Relaxed structures: Ra2CuPoO6

One point defect at a time was put into Ra2CuPoO6: O vacancy; Cu vacancy; Po-on-Cu antisite. The perfect cell has 40 atoms. In each cell the atoms and the lattice relaxed.

A neutral O vacancy in Ra2CuPoO6 (Fm-3m), 40-atom cell, relaxed in r2SCAN (doubtful: the result may have an error that comes from the set-up or the analysis):
{"group": "P4mm", "cell": {"a": 8.222, "c": 8.862}, "sites": [["Cu", "1a", 0, 0, 0.9963], ["Cu", "1b", 0.5, 0.5, 0.9967], ["Cu", "2c", 0, 0.5, 0.4978], ["O", "1a", 0, 0, 0.2666], ["O", "1a", 0, 0, 0.741], ["O", "1b", 0.5, 0.5, 0.7245], ["O", "2c", 0, 0.5, 0.2352], ["O", "2c", 0, 0.5, 0.7686], ["O", "4e", 0, 0.2427, 0.0011], ["O", "4e", 0, 0.2587, 0.5025], ["O", "4f", 0.2371, 0.5, 0.4902], ["O", "4f", 0.2625, 0.5, 0.0083], ["Po", "1a", 0, 0, 0.5048], ["Po", "1b", 0.5, 0.5, 0.5012], ["Po", "2c", 0, 0.5, 0.0021], ["Ra", "4d", 0.2437, 0.2437, 0.2506], ["Ra", "4d", 0.249, 0.249, 0.7515]]}

A neutral O vacancy in Ra2CuPoO6 (Fm-3m), 40-atom cell, relaxed in PBEsol (doubtful: the result may have an error that comes from the set-up or the analysis):
{"group": "P4mm", "cell": {"a": 8.223, "c": 8.642}, "sites": [["Cu", "1a", 0, 0, 0.9974], ["Cu", "1b", 0.5, 0.5, 0.9971], ["Cu", "2c", 0, 0.5, 0.4981], ["O", "1a", 0, 0, 0.2572], ["O", "1a", 0, 0, 0.7484], ["O", "1b", 0.5, 0.5, 0.7318], ["O", "2c", 0, 0.5, 0.2433], ["O", "2c", 0, 0.5, 0.7588], ["O", "4e", 0, 0.2415, 0], ["O", "4e", 0, 0.2593, 0.5027], ["O", "4f", 0.238, 0.5, 0.4891], ["O", "4f", 0.2643, 0.5, 0.0098], ["Po", "1a", 0, 0, 0.5045], ["Po", "1b", 0.5, 0.5, 0.5018], ["Po", "2c", 0, 0.5, 0.0018], ["Ra", "4d", 0.2436, 0.2436, 0.2503], ["Ra", "4d", 0.2491, 0.2491, 0.7515]]}

A neutral Cu vacancy in Ra2CuPoO6 (Fm-3m), 40-atom cell, relaxed in r2SCAN:
{"group": "Pm-3m", "cell": {"a": 8.401}, "sites": [["Cu", "3c", 0, 0.5, 0.5], ["O", "6e", 0, 0, 0.2649], ["O", "6f", 0.249, 0.5, 0.5], ["O", "12h", 0, 0.2531, 0.5], ["Po", "1b", 0.5, 0.5, 0.5], ["Po", "3d", 0, 0, 0.5], ["Ra", "8g", 0.2466, 0.2466, 0.2466]]}

A neutral Cu vacancy in Ra2CuPoO6 (Fm-3m), 40-atom cell, relaxed in PBEsol:
{"group": "Pm-3m", "cell": {"a": 8.342}, "sites": [["Cu", "3c", 0, 0.5, 0.5], ["O", "6e", 0, 0, 0.2618], ["O", "6f", 0.2456, 0.5, 0.5], ["O", "12h", 0, 0.255, 0.5], ["Po", "1b", 0.5, 0.5, 0.5], ["Po", "3d", 0, 0, 0.5], ["Ra", "8g", 0.2466, 0.2466, 0.2466]]}

A neutral Po-on-Cu antisite in Ra2CuPoO6 (Fm-3m), 40-atom cell, relaxed in r2SCAN (doubtful: the result may have an error that comes from the set-up or the analysis):
{"group": "Pm-3m", "cell": {"a": 8.517}, "sites": [["Cu", "3c", 0, 0.5, 0.5], ["O", "6e", 0, 0, 0.2505], ["O", "6f", 0.2513, 0.5, 0.5], ["O", "12h", 0, 0.2475, 0.5], ["Po", "1a", 0, 0, 0], ["Po", "1b", 0.5, 0.5, 0.5], ["Po", "3d", 0, 0, 0.5], ["Ra", "8g", 0.2576, 0.2576, 0.2576]]}

A neutral Po-on-Cu antisite in Ra2CuPoO6 (Fm-3m), 40-atom cell, relaxed in PBEsol (doubtful: the result may have an error that comes from the set-up or the analysis):
{"group": "Pm-3m", "cell": {"a": 8.464}, "sites": [["Cu", "3c", 0, 0.5, 0.5], ["O", "6e", 0, 0, 0.2496], ["O", "6f", 0.248, 0.5, 0.5], ["O", "12h", 0, 0.2512, 0.5], ["Po", "1a", 0, 0, 0], ["Po", "1b", 0.5, 0.5, 0.5], ["Po", "3d", 0, 0, 0.5], ["Ra", "8g", 0.2579, 0.2579, 0.2579]]}
